Relaxed structures from a DFT study of C on In's site at the P core of the 30° Shockley partial in InP (F-43m)

They can include metastable forms and reference structures, such as a clean host or a free molecule. Learned potentials proposed many of the starting structures, and made any amorphous part.

The defect in the perfect supercell (CIn287P288, charge -1), relaxed in r2SCAN:
576
Lattice="21.7031 -20.4618 0 21.7031 20.4618 0 0 0 16.707" pbc="T T T"
P 21.702 -17.908 -0.002
P 24.122 -14.491 -0.002
P 12.058 -11.089 0
P 19.296 -11.086 -0.001
In 14.47 -10.234 -0.001
In 21.709 -10.23 -0.001
P 14.47 -7.674 0
P 21.715 -7.671 0
In 9.642 -6.822 0
In 16.883 -6.82 0
In 24.133 -6.822 -0.002
P 9.644 -4.263 0
P 16.881 -4.261 0
P 24.12 -4.263 0
In 4.815 -3.411 -0.001
In 12.055 -3.408 0
In 19.294 -3.406 0.001
In 26.535 -3.414 -0.001
P 4.82 -0.852 -0.001
P 26.529 -0.855 0
P 12.056 -0.849 0
P 19.29 -0.847 0.001
In 7.231 0.005 -0.001
In 14.468 0.008 0
In 21.704 0.002 0.001
In 28.944 -0.008 -0.001
P 7.236 2.564 -0.001
P 14.467 2.566 0
P 21.701 2.561 0
P 28.94 2.552 0
In 16.876 3.429 0
In 24.115 3.41 0.001
P 24.112 5.968 0
P 31.351 5.955 -0.001
In 19.286 6.83 -0.001
In 26.525 6.818 0
In 33.761 6.813 -0.001
P 19.282 9.385 0.001
P 26.522 9.377 0
In 21.692 10.232 -0.002
In 28.935 10.226 0
P 28.933 12.786 0
In 24.096 13.639 -0.001
P 24.107 16.197 -0.001
In 34.981 -6.831 1.946
P 15.631 9.451 2.03
P 18.003 12.804 2.03
In 20.497 -17.053 2.087
P 20.501 -14.494 2.087
P 27.734 -14.492 2.087
In 15.675 -13.648 2.086
In 22.914 -13.639 2.086
P 15.677 -11.088 2.087
P 22.92 -11.08 2.086
P 30.146 -11.08 2.086
In 18.089 -10.232 2.087
In 25.335 -10.226 2.083
P 10.85 -7.676 2.089
P 18.092 -7.673 2.088
P 25.358 -7.668 2.078
P 32.569 -7.674 2.077
In 13.263 -6.821 2.089
In 20.506 -6.819 2.088
In 27.788 -6.827 2.057
P 6.024 -4.265 2.087
P 13.262 -4.262 2.089
P 20.5 -4.26 2.09
P 27.747 -4.268 2.083
P 34.971 -4.276 2.076
In 8.435 -3.41 2.088
In 15.675 -3.407 2.089
In 22.915 -3.41 2.089
In 30.162 -3.424 2.079
In 37.374 -3.416 2.087
P 1.199 -0.857 2.086
P 8.438 -0.851 2.087
P 22.91 -0.851 2.09
P 30.153 -0.865 2.083
P 37.375 -0.857 2.085
P 15.673 -0.848 2.089
In 32.58 -0.052 2.057
In 3.61 -0.002 2.087
In 10.849 0.007 2.087
In 18.084 0.01 2.089
In 25.325 -0.002 2.09
In 39.784 -0.006 2.087
P 32.564 2.52 2.078
P 3.616 2.557 2.087
P 10.851 2.565 2.086
P 18.081 2.569 2.088
P 25.321 2.556 2.09
P 39.789 2.554 2.087
In 6.027 3.413 2.087
In 13.262 3.427 2.086
In 20.495 3.417 2.089
In 27.735 3.405 2.089
In 34.967 3.394 2.082
P 13.26 5.984 2.084
P 20.491 5.974 2.089
P 27.731 5.964 2.089
P 34.968 5.956 2.086
In 8.443 6.828 2.088
In 22.904 6.823 2.089
In 30.146 6.811 2.088
In 15.657 6.883 2.067
P 22.901 9.381 2.088
P 30.142 9.372 2.089
In 10.855 10.236 2.088
In 25.313 10.229 2.088
In 32.554 10.227 2.088
In 18.056 10.252 2.078
P 25.308 12.788 2.088
In 20.433 13.636 2.066
In 27.722 13.638 2.089
P 20.481 16.195 2.083
In 22.893 17.046 2.086
P 14.444 12.806 4.117
P 21.703 -17.905 4.176
In 24.114 -17.052 4.176
P 16.883 -14.496 4.176
P 24.116 -14.493 4.176
In 19.295 -13.642 4.175
In 26.529 -13.639 4.176
P 12.059 -11.089 4.176
P 19.298 -11.083 4.176
P 26.531 -11.082 4.176
In 14.47 -10.234 4.176
In 21.712 -10.229 4.175
In 28.945 -10.23 4.175
P 14.472 -7.674 4.177
P 21.721 -7.67 4.174
P 28.953 -7.673 4.173
In 9.639 -6.823 4.177
In 16.885 -6.82 4.178
In 24.14 -6.823 4.168
In 31.369 -6.826 4.169
P 9.643 -4.264 4.177
P 16.882 -4.261 4.178
P 24.124 -4.264 4.175
P 31.356 -4.268 4.175
P 38.578 -4.267 4.176
In 4.813 -3.414 4.175
In 12.055 -3.408 4.177
In 19.294 -3.405 4.178
In 26.54 -3.418 4.173
In 33.772 -3.428 4.169
P 4.819 -0.855 4.175
P 26.534 -0.858 4.176
P 33.766 -0.868 4.173
P 40.992 -0.855 4.176
P 12.055 -0.849 4.176
P 19.29 -0.845 4.179
In 7.23 0 4.176
In 14.467 0.009 4.176
In 21.704 0.003 4.178
In 28.95 -0.011 4.173
In 36.174 -0.008 4.174
P 28.943 2.549 4.175
P 7.233 2.558 4.176
P 14.466 2.567 4.175
P 21.7 2.562 4.179
P 36.173 2.552 4.175
In 9.645 3.414 4.176
In 16.872 3.439 4.171
In 24.114 3.411 4.178
In 31.361 3.387 4.167
In 38.583 3.406 4.175
P 9.646 5.97 4.176
P 16.861 6 4.16
P 24.11 5.969 4.178
P 31.353 5.951 4.173
In 12.056 6.83 4.176
In 19.278 6.835 4.173
In 26.524 6.818 4.178
In 33.762 6.812 4.174
P 12.059 9.384 4.177
P 19.271 9.392 4.166
P 26.52 9.377 4.178
In 21.684 10.237 4.173
In 28.934 10.225 4.178
In 14.468 10.254 4.161
P 21.666 12.794 4.16
P 28.93 12.785 4.178
In 16.858 13.633 4.161
In 24.085 13.637 4.171
P 24.104 16.196 4.174
In 19.282 17.048 4.175
In 21.699 20.459 4.175
In 20.497 -17.053 6.265
P 20.5 -14.494 6.265
P 27.732 -14.493 6.265
In 15.677 -13.644 6.265
In 22.912 -13.64 6.265
P 15.679 -11.085 6.265
P 22.914 -11.082 6.265
P 30.146 -11.083 6.266
In 18.091 -10.23 6.265
In 25.328 -10.23 6.266
P 10.85 -7.677 6.265
P 18.097 -7.671 6.265
P 25.334 -7.672 6.266
P 32.563 -7.674 6.266
In 13.263 -6.821 6.265
In 20.513 -6.82 6.265
In 27.75 -6.825 6.266
In 34.982 -6.832 6.265
P 6.021 -4.266 6.265
P 13.262 -4.262 6.265
P 20.503 -4.26 6.265
P 27.741 -4.266 6.266
P 34.969 -4.271 6.266
In 8.433 -3.412 6.265
In 15.674 -3.405 6.265
In 22.919 -3.412 6.266
In 30.155 -3.419 6.267
In 37.377 -3.415 6.265
P 1.202 -0.854 6.265
P 8.437 -0.854 6.265
P 22.913 -0.853 6.265
P 30.15 -0.86 6.266
P 37.378 -0.856 6.265
P 15.673 -0.846 6.265
In 3.613 -0.002 6.265
In 10.848 0.003 6.265
In 18.082 0.018 6.265
In 25.329 -0.005 6.266
In 32.566 -0.016 6.266
In 39.787 -0.003 6.265
P 32.56 2.544 6.265
P 3.616 2.557 6.265
P 10.849 2.56 6.265
P 18.075 2.579 6.265
P 25.323 2.554 6.265
P 39.789 2.556 6.265
In 6.028 3.411 6.265
In 13.26 3.419 6.265
In 20.491 3.421 6.265
In 27.738 3.402 6.265
In 34.969 3.403 6.265
P 13.26 5.974 6.265
P 20.485 5.979 6.264
P 27.733 5.962 6.265
P 34.969 5.963 6.265
In 8.441 6.823 6.265
In 15.669 6.841 6.264
In 22.898 6.826 6.264
In 30.149 6.805 6.265
P 15.659 9.398 6.264
P 22.893 9.385 6.264
P 30.144 9.367 6.264
In 10.855 10.233 6.266
In 18.072 10.24 6.264
In 25.307 10.231 6.264
In 32.554 10.225 6.265
P 18.062 12.796 6.264
P 25.297 12.79 6.264
In 20.475 13.638 6.264
In 27.714 13.636 6.265
P 20.49 16.198 6.264
In 22.899 17.049 6.264
P 21.703 -17.905 8.354
In 24.114 -17.052 8.354
P 16.883 -14.496 8.354
P 24.117 -14.493 8.354
In 19.295 -13.642 8.354
In 26.529 -13.639 8.355
P 12.059 -11.09 8.354
P 19.298 -11.082 8.354
P 26.532 -11.082 8.355
In 14.471 -10.234 8.354
In 21.711 -10.229 8.356
In 28.946 -10.23 8.356
P 14.472 -7.674 8.353
P 21.72 -7.67 8.357
P 28.955 -7.673 8.359
In 9.64 -6.823 8.352
In 16.885 -6.82 8.353
In 24.14 -6.823 8.364
In 31.371 -6.826 8.365
P 9.643 -4.264 8.353
P 16.882 -4.26 8.353
P 24.124 -4.264 8.356
P 31.357 -4.269 8.357
P 38.579 -4.267 8.354
In 4.813 -3.414 8.354
In 12.055 -3.408 8.353
In 19.294 -3.405 8.352
In 26.54 -3.418 8.359
In 33.773 -3.429 8.364
P 4.818 -0.855 8.354
P 26.534 -0.858 8.356
P 33.767 -0.869 8.359
P 40.992 -0.855 8.353
P 12.055 -0.849 8.354
P 19.29 -0.845 8.351
In 7.23 0 8.354
In 14.467 0.009 8.354
In 21.705 0.003 8.352
In 28.95 -0.011 8.359
In 36.174 -0.008 8.355
P 28.942 2.549 8.355
P 7.233 2.558 8.354
P 14.466 2.567 8.355
P 21.7 2.562 8.351
P 36.173 2.552 8.354
In 9.645 3.414 8.354
In 16.872 3.438 8.358
In 24.114 3.411 8.351
In 31.36 3.387 8.363
In 38.584 3.406 8.354
P 9.645 5.97 8.354
P 16.861 5.999 8.368
P 24.11 5.969 8.351
P 31.353 5.951 8.356
In 12.056 6.83 8.354
In 19.278 6.835 8.356
In 26.524 6.818 8.351
In 33.762 6.812 8.355
P 12.059 9.384 8.355
P 19.271 9.392 8.361
P 26.52 9.377 8.351
In 21.684 10.237 8.355
In 28.934 10.225 8.351
In 14.469 10.254 8.367
P 14.445 12.805 8.412
P 21.667 12.794 8.368
P 28.93 12.784 8.351
In 16.858 13.633 8.367
In 24.085 13.637 8.358
P 24.104 16.196 8.355
In 19.282 17.048 8.354
In 21.699 20.459 8.354
In 20.497 -17.053 10.443
P 20.501 -14.494 10.443
P 27.734 -14.492 10.443
In 15.675 -13.648 10.444
In 22.914 -13.639 10.444
P 15.677 -11.088 10.442
P 22.92 -11.08 10.444
P 30.146 -11.08 10.445
In 18.089 -10.232 10.443
In 25.335 -10.226 10.448
P 10.85 -7.676 10.441
P 18.092 -7.673 10.442
In 13.262 -6.821 10.441
In 20.506 -6.819 10.443
P 6.024 -4.265 10.442
P 13.262 -4.262 10.442
P 20.5 -4.26 10.441
P 27.747 -4.268 10.449
In 8.435 -3.41 10.442
In 15.675 -3.407 10.441
In 22.915 -3.41 10.442
In 37.374 -3.417 10.444
P 1.199 -0.856 10.444
P 8.438 -0.851 10.443
P 22.91 -0.851 10.441
P 30.153 -0.866 10.449
P 37.376 -0.857 10.445
P 15.673 -0.848 10.442
In 3.61 -0.002 10.443
In 10.849 0.007 10.443
In 18.084 0.01 10.441
In 25.325 -0.002 10.441
In 39.784 -0.006 10.442
P 3.616 2.557 10.443
P 10.851 2.565 10.444
P 18.081 2.569 10.441
P 25.321 2.556 10.441
P 39.789 2.554 10.443
In 6.027 3.413 10.443
In 13.262 3.427 10.444
In 20.495 3.417 10.441
In 27.735 3.405 10.442
In 34.967 3.394 10.447
P 13.26 5.984 10.447
P 20.491 5.974 10.44
P 27.731 5.964 10.44
P 34.968 5.956 10.443
In 8.443 6.828 10.443
In 22.904 6.823 10.44
In 30.146 6.811 10.441
P 22.901 9.381 10.44
P 30.142 9.372 10.441
In 10.856 10.236 10.445
In 25.313 10.229 10.44
In 32.554 10.227 10.441
In 18.056 10.251 10.45
P 25.308 12.788 10.441
In 27.722 13.638 10.441
P 20.481 16.195 10.446
In 22.893 17.046 10.443
P 25.359 -7.668 10.453
P 32.572 -7.675 10.456
In 27.79 -6.827 10.476
P 34.973 -4.278 10.456
In 30.163 -3.425 10.454
In 32.58 -0.053 10.475
P 32.564 2.519 10.452
In 15.658 6.881 10.462
P 15.633 9.448 10.496
P 18.006 12.804 10.496
In 20.434 13.636 10.462
In 34.986 -6.834 10.586
P 21.701 -17.908 12.531
In 24.113 -17.05 12.532
P 16.881 -14.504 12.531
P 24.122 -14.491 12.532
In 19.292 -13.646 12.532
In 26.536 -13.632 12.534
P 12.058 -11.089 12.53
P 19.296 -11.086 12.531
P 26.548 -11.074 12.534
In 14.47 -10.234 12.53
In 21.709 -10.23 12.531
In 28.964 -10.213 12.545
P 14.47 -7.674 12.53
P 21.715 -7.671 12.531
In 9.642 -6.822 12.53
In 16.883 -6.82 12.53
In 24.133 -6.822 12.532
P 9.644 -4.263 12.53
P 16.881 -4.261 12.53
P 24.121 -4.263 12.531
P 31.365 -4.274 12.544
P 38.562 -4.275 12.534
In 4.816 -3.411 12.53
In 12.055 -3.408 12.53
In 19.294 -3.406 12.53
In 26.535 -3.414 12.533
P 4.821 -0.852 12.531
P 26.529 -0.855 12.531
P 40.984 -0.863 12.532
P 12.056 -0.849 12.53
P 19.29 -0.847 12.53
In 7.232 0.005 12.531
In 14.468 0.008 12.53
In 21.704 0.002 12.53
In 28.944 -0.008 12.532
In 36.164 -0.032 12.544
In 43.394 -0.006 12.532
P 36.171 2.533 12.534
P 7.236 2.564 12.531
P 14.467 2.566 12.531
P 21.701 2.561 12.529
P 28.94 2.552 12.53
In 9.646 3.425 12.532
In 16.876 3.428 12.53
In 24.114 3.41 12.529
In 31.357 3.393 12.531
In 38.579 3.396 12.534
P 9.651 5.983 12.532
P 16.872 5.986 12.531
P 24.112 5.968 12.528
P 31.351 5.955 12.53
In 12.06 6.848 12.535
In 19.286 6.83 12.53
In 26.525 6.818 12.529
In 33.761 6.813 12.53
P 12.062 9.403 12.534
P 19.282 9.385 12.527
P 26.522 9.377 12.529
In 21.692 10.232 12.53
In 28.935 10.226 12.529
P 21.684 12.79 12.531
P 28.932 12.786 12.529
In 24.097 13.639 12.53
P 24.107 16.197 12.53
In 19.268 17.04 12.534
P 29.036 -7.66 12.563
In 31.497 -6.826 12.616
In 33.816 -3.547 12.616
P 33.781 -0.949 12.562
In 14.426 10.38 12.598
In 16.725 13.632 12.598
P 14.225 12.961 12.932
In 20.483 -17.068 14.618
P 20.496 -14.505 14.618
P 27.759 -14.469 14.619
In 15.675 -13.648 14.618
In 22.908 -13.644 14.619
P 15.677 -11.088 14.618
P 22.917 -11.084 14.619
P 30.22 -11.015 14.619
In 18.089 -10.232 14.618
In 25.332 -10.229 14.619
In 32.647 -10.089 14.619
P 10.85 -7.676 14.618
P 18.091 -7.673 14.619
P 25.346 -7.671 14.619
P 33.031 -7.503 14.623
In 13.262 -6.821 14.618
In 20.506 -6.82 14.619
In 27.769 -6.829 14.62
C 34.961 -6.818 14.623
P 34.964 -4.768 14.622
P 6.024 -4.265 14.618
P 13.262 -4.262 14.619
P 20.5 -4.26 14.619
P 27.739 -4.267 14.62
In 37.274 -3.544 14.618
In 8.436 -3.41 14.618
In 15.675 -3.406 14.619
In 22.914 -3.41 14.619
In 30.152 -3.417 14.62
P 1.203 -0.853 14.618
P 8.439 -0.851 14.619
P 22.909 -0.852 14.619
P 30.149 -0.858 14.619
P 37.34 -0.947 14.618
P 15.673 -0.848 14.619
In 3.615 0.005 14.618
In 10.85 0.006 14.619
In 18.085 0.01 14.619
In 25.323 -0.002 14.619
In 32.575 -0.033 14.619
In 39.746 -0.048 14.618
P 32.56 2.532 14.618
P 39.776 2.523 14.618
P 3.625 2.565 14.618
P 10.851 2.564 14.619
P 18.081 2.568 14.619
P 25.32 2.557 14.618
In 6.037 3.431 14.618
In 13.262 3.423 14.618
In 20.495 3.416 14.618
In 27.734 3.405 14.618
In 34.967 3.396 14.618
P 13.262 5.98 14.619
P 20.493 5.973 14.618
P 27.731 5.964 14.618
P 34.967 5.957 14.618
In 22.905 6.822 14.618
In 30.145 6.811 14.618
In 8.47 6.878 14.618
In 15.667 6.85 14.618
P 15.663 9.406 14.617
P 22.903 9.379 14.618
P 30.142 9.372 14.618
In 18.076 10.238 14.618
In 25.314 10.23 14.618
In 32.554 10.227 14.618
P 18.056 12.79 14.617
P 25.309 12.788 14.618
In 20.467 13.639 14.618
In 27.723 13.638 14.618
P 20.487 16.197 14.618
In 22.898 17.05 14.618
P 14.221 12.962 16.306
In 31.493 -6.826 16.624
In 33.815 -3.544 16.623
In 14.422 10.378 16.634
In 16.725 13.636 16.633
In 24.113 -17.05 16.705
P 16.881 -14.504 16.705
In 19.292 -13.646 16.705
In 26.536 -13.632 16.703
P 26.548 -11.074 16.704
In 28.964 -10.213 16.693
P 29.034 -7.66 16.677
P 31.365 -4.274 16.696
P 38.562 -4.273 16.703
P 33.78 -0.947 16.677
P 40.984 -0.863 16.704
In 36.164 -0.032 16.692
In 43.394 -0.006 16.704
P 36.171 2.533 16.703
In 9.646 3.425 16.705
In 31.357 3.393 16.705
In 38.579 3.396 16.703
P 9.651 5.983 16.705
P 16.872 5.987 16.704
In 12.06 6.846 16.703
P 12.059 9.402 16.704
P 21.683 12.789 16.704
In 19.269 17.04 16.702
